Relaxed surfaces of TaCoAs2 (P63/mmc)

Miller indices refer to the conventional cell with roughly a = 3.5 Å, c = 11.7 Å. A slab's termination, or an adsorbate's site, needn't be the most stable one. Unless it was free, the lattice is the bulk crystal's, which may come from another functional.

A (10-13) slab (40 As, 20 Co and 20 Ta atoms), relaxed in r2SCAN:
80
Lattice="6.9936 0 0 1.7484 14.7901 0 0 0 26.8483" pbc="T T F"
As 5.244 12.159 7.602
As 1.753 12.319 8.147
As 3.493 7.865 8.437
As 7.001 7.897 8.423
Ta 3.509 10.409 8.383
Ta 6.987 10.421 8.383
As 6.994 4.622 8.548
As 3.498 4.695 8.576
Co 1.723 6.279 8.7
Co 5.273 6.289 8.703
As 1.938 0.357 8.806
As 5.057 0.358 8.802
Co 3.865 12.816 9.44
Co 6.628 12.822 9.442
Ta 6.992 2.149 9.483
Ta 3.498 2.232 9.481
Co 1.749 14.241 9.507
Ta 1.752 8.736 10.343
Ta 5.245 8.719 10.342
As 3.522 10.769 10.806
As 6.97 10.77 10.806
As 5.247 6.148 10.946
As 1.746 6.155 10.944
Co 3.494 4.595 11.026
Co 6.995 4.6 10.993
As 1.734 3.028 11.131
As 5.259 3.032 11.131
As 5.246 13.262 11.316
As 1.748 13.226 11.476
Ta 1.756 0.428 11.562
Ta 5.238 0.43 11.561
Co 1.748 11.077 12.266
Co 5.247 11.103 12.317
Ta 3.496 6.895 12.781
Ta 6.994 6.899 12.812
As 1.758 8.837 12.994
As 5.234 8.837 12.995
As 6.994 1.149 13.445
Co 1.748 2.745 13.424
Co 5.245 2.745 13.424
As 3.496 4.34 13.403
As 6.993 4.344 13.383
As 3.497 1.145 13.465
As 3.487 11.442 13.854
As 7.004 11.442 13.853
Ta 5.245 13.38 14.036
Ta 1.749 13.385 14.067
Co 6.992 9.176 14.531
Co 3.497 9.202 14.582
Ta 1.741 5.062 15.287
Ta 5.252 5.059 15.288
As 3.497 7.053 15.372
As 6.993 7.018 15.532
As 1.763 2.461 15.718
As 5.231 2.458 15.717
Co 6.996 0.894 15.823
Co 3.495 0.889 15.855
As 3.5 14.124 15.905
As 6.992 14.131 15.902
As 1.723 9.51 16.042
As 5.269 9.509 16.043
Ta 3.493 11.543 16.505
Ta 6.994 11.56 16.506
Co 3.496 6.038 17.341
Ta 3.498 3.341 17.365
Ta 6.993 3.257 17.367
Co 1.38 7.463 17.409
Co 5.611 7.457 17.406
As 1.559 5.132 18.043
As 5.433 5.131 18.046
Co 3.522 14 18.148
Co 6.966 13.991 18.145
As 6.992 0.794 18.273
As 3.497 0.867 18.3
As 1.752 12.414 18.411
As 5.238 12.382 18.425
Ta 1.737 9.87 18.465
Ta 5.252 9.859 18.465
As 3.492 7.96 18.701
As 6.994 8.12 19.247

A (10-13) slab (20 As, 10 Co and 10 Ta atoms), relaxed in r2SCAN with the first 15 atoms held:
40
Lattice="3.4968 0 0 1.7484 14.7901 0 0 0 26.2509" pbc="T T F"
Co 3.497 4.605 11.034
As 1.748 6.189 10.989
As 1.748 3.02 11.08
As 1.748 13.274 11.387
Ta 1.748 0.442 11.632
Co 1.748 11.07 12.229
Ta 3.497 6.907 12.827
As 1.748 8.865 13.071
Co 1.748 2.745 13.424
As 3.497 4.329 13.378
As 3.497 1.16 13.47
As 3.497 11.414 13.777
Ta 1.748 13.372 14.022
Co 3.497 9.21 14.619
Ta 1.748 5.047 15.216
As 1.748 12.453 8.189
As 1.748 0.746 8.279
As 3.497 8.018 8.448
Ta 3.497 10.555 8.362
As 3.497 4.827 8.573
Co 1.748 6.415 8.724
Ta 3.497 2.343 9.375
Co 1.748 14.534 9.369
Co 3.497 12.827 9.851
Ta 1.748 8.73 10.409
As 3.497 10.673 10.805
As 3.497 7.029 15.585
As 1.748 2.467 15.712
Co 3.497 0.889 15.817
As 3.497 14.128 15.876
As 1.748 9.555 16.065
Ta 3.497 11.569 16.434
Co 1.748 7.401 17.221
Ta 3.497 3.314 17.375
As 1.748 5.118 17.886
Co 3.497 13.977 18.123
As 3.497 0.815 18.256
As 1.748 12.365 18.381
Ta 1.748 9.837 18.491
As 3.497 8.004 18.829

A (20-21) slab (56 As, 28 Co and 28 Ta atoms), relaxed in r2SCAN with the first 42 atoms held:
112
Lattice="6.9936 0 0 1.7484 23.5374 0 0 0 25.411" pbc="T T F"
Ta 1.748 2.504 10.829
Ta 5.245 2.504 10.829
As 3.497 10.102 10.796
As 6.994 10.102 10.796
Co 1.748 5.397 11.204
Co 5.245 5.397 11.204
As 3.497 0.693 11.611
As 6.994 0.693 11.611
Ta 1.748 8.291 11.579
Ta 5.245 8.291 11.579
As 3.497 18.313 11.862
As 6.994 18.313 11.862
As 3.497 4.055 12.048
As 6.994 4.055 12.048
Co 1.748 11.184 11.955
Co 5.245 11.184 11.955
Ta 1.748 14.078 12.33
Ta 5.245 14.078 12.33
As 3.497 21.676 12.298
As 6.994 21.676 12.298
Co 1.748 16.971 12.706
Co 5.245 16.971 12.706
As 3.497 12.267 13.113
As 6.994 12.267 13.113
Ta 1.748 19.865 13.081
Ta 5.245 19.865 13.081
As 1.748 6.35 13.363
As 5.245 6.35 13.363
As 3.497 15.629 13.549
As 6.994 15.629 13.549
Co 1.748 22.758 13.456
Co 5.245 22.758 13.456
Ta 3.497 2.114 13.832
Ta 6.994 2.114 13.832
As 1.748 9.712 13.8
As 5.245 9.712 13.8
Co 3.497 5.008 14.207
Co 6.994 5.008 14.207
As 1.748 0.303 14.615
As 5.245 0.303 14.615
Ta 3.497 7.901 14.582
Ta 6.994 7.901 14.582
As 5.284 4.726 7.043
As 1.825 7 7.269
As 6.905 16.125 7.534
As 2.167 15.232 7.583
As 5.27 10.185 7.796
As 1.782 10.694 7.755
Co 6.781 6.293 7.912
Co 3.832 6.27 7.989
As 5.159 2.344 8.197
As 1.655 2.666 8.225
Ta 7.251 8.728 8.647
Ta 3.29 8.736 8.659
As 5.216 18.726 8.798
Co 6.922 11.486 8.946
As 1.737 18.891 8.859
Co 3.618 11.509 8.966
As 1.753 22.369 9.096
Ta 3.5 4.195 9.231
Ta 6.879 4.316 9.234
Co 7.003 1.304 9.263
As 5.239 22.151 9.291
Ta 7.11 14.508 9.474
Ta 3.407 14.462 9.576
Co 7.003 17.425 9.621
Co 3.44 17.437 9.69
As 1.759 12.513 10.022
As 5.288 12.738 10.023
Ta 3.559 20.274 10.148
Ta 6.892 20.258 10.14
As 3.502 6.708 10.282
As 6.991 6.74 10.278
Co 3.463 23.156 10.438
Co 7.028 23.163 10.417
As 5.241 16.083 10.487
As 1.738 16.133 10.62
As 5.256 17.809 14.791
As 1.753 17.859 14.924
Co 3.531 10.787 14.973
Co 6.959 10.78 14.994
As 1.743 3.697 15.129
As 5.248 3.665 15.133
Ta 3.435 13.668 15.263
Ta 7.095 13.685 15.271
As 1.705 21.205 15.388
As 5.235 21.43 15.389
Co 3.554 16.506 15.721
Co 6.984 16.517 15.79
Ta 3.587 19.48 15.835
Ta 6.878 19.434 15.937
Co 5.236 9.101 16.148
As 1.754 11.791 16.12
Ta 5.359 6.089 16.177
Ta 1.745 6.21 16.18
As 5.241 11.573 16.315
Co 3.375 22.433 16.445
Co 7.065 22.457 16.465
As 5.256 15.051 16.552
As 1.778 15.217 16.613
Ta 1.955 1.669 16.752
Ta 4.988 1.677 16.764
As 3.59 7.739 17.186
As 7.08 8.061 17.214
Co 1.413 4.135 17.422
Co 5.458 4.113 17.499
As 6.968 0.22 17.615
As 5.211 23.249 17.656
As 4.826 18.71 17.828
As 7.082 17.817 17.877
As 3.42 3.405 18.142
As 6.955 5.679 18.368

A (10-11) slab (32 As, 16 Co and 16 Ta atoms), relaxed in r2SCAN:
64
Lattice="6.9936 0 0 1.7484 12.0574 0 0 0 26.625" pbc="T T F"
As 1.783 6.876 8.174
As 5.238 7.199 8.158
As 1.969 0.778 8.492
As 5.043 0.838 8.539
As 5.275 9.783 8.47
Ta 3.456 2.78 8.616
Ta 7.094 2.647 8.676
As 1.76 10.236 8.931
Co 6.919 5.776 9.049
Co 3.603 5.709 9.081
As 5.303 4.233 9.517
As 1.738 4.408 9.525
Co 7.006 0.371 9.606
Ta 3.33 8.338 9.77
Ta 7.197 8.341 9.767
Co 3.868 10.982 9.943
Co 6.649 11.008 9.966
Ta 5.223 2.044 11.029
Ta 1.753 2.084 10.988
As 3.493 6.31 11.31
As 7.001 6.305 11.299
As 3.485 0.09 11.528
As 6.988 0.125 11.773
Co 5.244 4.848 11.839
Co 1.751 4.844 11.869
As 3.525 9.667 11.97
As 6.97 9.673 11.971
As 3.5 3.438 12.512
As 6.988 3.436 12.497
Ta 5.253 7.715 12.636
Ta 1.745 7.756 12.638
Co 1.753 10.484 13.306
Co 5.24 10.588 13.319
Ta 3.5 1.259 13.987
Ta 6.986 1.3 13.989
As 1.746 5.577 14.113
As 5.251 5.579 14.128
As 3.468 11.405 14.655
As 7.017 11.4 14.654
Co 3.494 4.171 14.756
Co 6.995 4.167 14.786
As 5.25 8.89 14.852
As 1.76 8.925 15.097
As 1.752 2.705 15.315
As 5.237 2.71 15.326
Ta 3.492 6.932 15.637
Ta 7.016 6.971 15.596
Co 3.126 10.091 16.682
Co 7.338 10.064 16.659
Ta 1.915 0.677 16.855
Ta 5.042 0.674 16.858
Co 5.233 8.644 17.019
As 3.507 4.607 17.1
As 6.936 4.782 17.108
Co 1.642 3.306 17.544
Co 5.32 3.239 17.576
As 5.234 10.837 17.694
Ta 5.145 6.368 17.949
Ta 1.789 6.235 18.009
As 3.276 8.237 18.133
As 7.196 8.177 18.086
As 1.719 11.29 18.155
As 7.001 1.816 18.467
As 3.463 2.139 18.451

A (11-23) slab (56 As, 28 Co and 28 Ta atoms), relaxed in r2SCAN:
112
Lattice="12.1132 0 0 3.0283 12.7954 0 0 0 26.0632" pbc="T T F"
As 2.229 1.229 7.692
As 4.967 4.403 7.676
As 11.009 4.406 7.71
As 7.906 0.967 7.913
As 1.645 6.876 7.942
As 7.624 6.896 7.946
Co 9.659 6.039 8.431
Co 3.67 6.063 8.408
As 10.304 10.239 8.42
As 4.196 10.528 8.461
Ta 11.634 7.924 8.685
Ta 5.542 8.063 8.688
Ta 6.291 2.589 8.911
Ta 12.392 2.566 8.874
Co 6.123 12.044 9.022
Co 11.82 11.953 9.043
Co 0.868 0.043 9.084
As 10.808 0.337 9.318
As 2.194 4.33 9.319
As 5.113 0.352 9.375
As 8.24 4.345 9.367
Co 6.085 5.433 9.515
Co 12.125 5.4 9.58
Ta 2.864 8.521 9.664
Ta 8.915 8.474 9.659
As 12.899 10.043 9.927
As 6.911 10.075 9.973
Ta 3.017 1.877 10.197
Ta 8.993 1.927 10.228
Co 9.11 11.227 10.381
As 4.156 6.401 10.54
Co 2.927 11.139 10.491
As 10.203 6.379 10.567
As 5.057 3.537 10.938
As 11.126 3.505 10.927
As 5.047 12.362 11.06
As 11.022 12.442 11.095
Ta 6.035 7.963 11.334
Ta 12.084 7.935 11.354
Co 3.057 4.57 11.487
Co 9.129 4.565 11.527
Ta 12.094 1.179 11.652
Ta 6.024 1.25 11.759
As 3.964 9.554 11.839
As 10.008 9.551 11.81
As 7.095 5.679 11.893
As 13.147 5.665 11.902
Co 12.078 10.599 12.134
Co 6.052 10.576 12.164
As 1.972 2.712 12.442
As 8.042 2.741 12.501
As 8.068 11.672 12.496
As 14.092 11.659 12.55
Ta 3.023 7.285 12.697
Ta 9.07 7.291 12.725
Co 6.057 3.889 13.032
Co 12.113 3.889 13.032
Ta 3.044 0.487 13.338
Ta 9.091 0.494 13.367
As 13.163 8.915 13.513
As 4.071 5.037 13.563
As 10.141 5.066 13.621
As 7.074 8.902 13.567
Co 3.064 9.975 13.929
Co 9.089 9.998 13.899
As 5.018 2.099 14.171
As 11.08 2.114 14.161
As 11.177 11.02 14.224
Ta 6.089 6.528 14.304
As 5.134 11.023 14.253
Ta 12.132 6.6 14.411
Co 2.984 3.213 14.536
Co 9.056 3.208 14.576
Ta 3.057 12.638 14.709
Ta 9.107 12.611 14.73
As 4.119 8.132 14.968
As 10.095 8.212 15.003
As 7.056 4.241 15.125
As 13.101 4.273 15.137
As 1.911 1.399 15.496
As 7.957 1.377 15.524
Co 12.214 9.434 15.573
Co 6.031 9.347 15.683
Ta 3.121 5.851 15.835
Ta 9.097 5.902 15.867
As 8.23 10.499 16.09
As 14.355 10.53 16.136
Ta 6.226 12.1 16.404
Ta 12.278 12.053 16.399
Co 6.028 2.346 16.548
Co 12.102 2.379 16.483
As 3.873 3.433 16.696
As 9.92 3.448 16.744
As 7 7.426 16.688
As 13.418 7.441 16.745
Co 11.245 7.735 16.98
Co 9.019 8.53 17.042
Co 3.322 8.621 17.02
Ta 5.823 5.19 17.152
Ta 11.835 5.212 17.189
Ta 9.599 12.51 17.376
Ta 3.508 12.65 17.378
Co 2.454 1.739 17.632
As 10.946 10.045 17.602
As 4.838 10.334 17.643
Co 8.443 1.716 17.656
As 4.489 0.883 18.118
As 10.468 0.903 18.121
As 4.208 6.811 18.15
As 1.104 3.372 18.353
As 7.147 3.375 18.387
As 9.884 6.549 18.371

A (10-12) slab (64 As, 32 Co and 32 Ta atoms), relaxed in r2SCAN with the first 48 atoms held:
128
Lattice="13.1489 0 0 0 13.9872 0 0 0 25.6517" pbc="T T F"
As 6.949 1.748 11.7
As 6.949 5.245 11.7
As 6.949 8.742 11.7
As 6.949 12.239 11.7
Ta 4.98 0 11.815
Ta 11.554 1.748 11.815
Ta 4.98 3.497 11.815
Ta 11.554 5.245 11.815
Ta 4.98 6.994 11.815
Ta 11.554 8.742 11.815
Ta 4.98 10.49 11.815
Ta 11.554 12.239 11.815
As 9.584 0 11.93
As 9.584 3.497 11.93
As 9.584 6.994 11.93
As 9.584 10.49 11.93
As 2.545 0 12.826
As 2.545 3.497 12.826
As 2.545 6.994 12.826
As 2.545 10.49 12.826
Co 7.569 0 13.159
Co 0.995 1.748 13.159
Co 7.569 3.497 13.159
Co 0.995 5.245 13.159
Co 7.569 6.994 13.159
Co 0.995 8.742 13.159
Co 7.569 10.49 13.159
Co 0.995 12.239 13.159
As 12.594 0 13.492
As 12.594 3.497 13.492
As 12.594 6.994 13.492
As 12.594 10.49 13.492
As 5.554 0 14.388
As 5.554 3.497 14.388
As 5.554 6.994 14.388
As 5.554 10.49 14.388
Ta 10.159 0 14.503
Ta 3.585 1.748 14.503
Ta 10.159 3.497 14.503
Ta 3.585 5.245 14.503
Ta 10.159 6.994 14.503
Ta 3.585 8.742 14.503
Ta 10.159 10.49 14.503
Ta 3.585 12.239 14.503
As 8.189 1.748 14.618
As 8.189 5.245 14.618
As 8.189 8.742 14.618
As 8.189 12.239 14.618
As 5.38 0.122 7.386
As 5.38 6.872 7.386
As 5.107 10.49 7.471
As 1.925 7.201 7.905
Co 3.791 8.557 7.865
Co 3.791 12.424 7.865
As 1.925 13.78 7.905
Co 3.517 1.344 7.954
As 2.324 3.497 7.994
Co 3.517 5.65 7.954
As 2.307 10.49 8.041
As 11.319 1.765 8.485
As 11.319 5.229 8.485
As 11.31 8.755 8.456
As 11.31 12.226 8.456
As 8.197 3.497 8.924
As 8.346 7.043 9.006
As 8.303 10.49 8.977
As 8.346 13.938 9.006
Ta 6.395 1.594 9.233
Ta 6.395 5.4 9.233
Ta 6.328 8.732 9.189
Ta 6.328 12.249 9.189
Ta 13.119 3.497 9.253
Ta 13.069 10.49 9.292
Ta 12.998 7.006 9.364
Ta 12.998 13.975 9.364
Co 10.493 3.497 9.722
Co 10.537 6.996 9.747
Co 10.54 10.49 9.747
Co 10.537 13.985 9.747
As 3.954 1.768 10.106
As 3.954 5.226 10.106
As 3.921 8.741 10.136
As 3.921 12.24 10.136
Co 2.419 0.013 10.385
Co 2.419 6.981 10.385
Co 8.923 1.754 10.482
Co 2.438 3.497 10.46
Co 8.923 5.24 10.482
Co 8.943 8.757 10.51
Co 2.425 10.49 10.464
Co 8.943 12.223 10.51
As 0.899 1.756 10.889
As 0.899 5.238 10.889
As 0.902 8.745 10.893
As 0.902 12.235 10.893
As 1.077 8.768 15.457
As 1.077 12.213 15.457
As 1.048 1.705 15.556
As 1.048 5.289 15.556
Co 12.77 3.497 15.793
Co 12.742 7.031 15.797
Co 12.742 13.95 15.797
Co 12.748 10.49 15.933
Co 6.255 1.747 15.994
Co 6.255 5.247 15.994
Co 6.249 8.754 15.988
Co 6.249 12.227 15.988
As 11.27 1.743 16.329
As 11.27 5.251 16.329
As 11.253 8.734 16.392
As 11.253 12.247 16.392
Ta 2.498 3.497 16.607
Ta 2.462 7.064 16.735
Ta 2.462 13.917 16.735
Ta 2.33 10.49 16.883
Ta 8.834 1.741 16.951
Ta 8.834 5.252 16.951
Ta 8.824 8.75 16.954
Ta 8.824 12.231 16.954
As 4.231 1.716 17.117
As 4.231 5.278 17.117
As 4.236 8.772 17.134
As 4.236 12.209 17.134
As 7.098 3.497 17.522
As 7.081 6.997 17.517
As 7.069 10.49 17.522
As 7.081 13.983 17.517
As 0.316 10.49 18.264
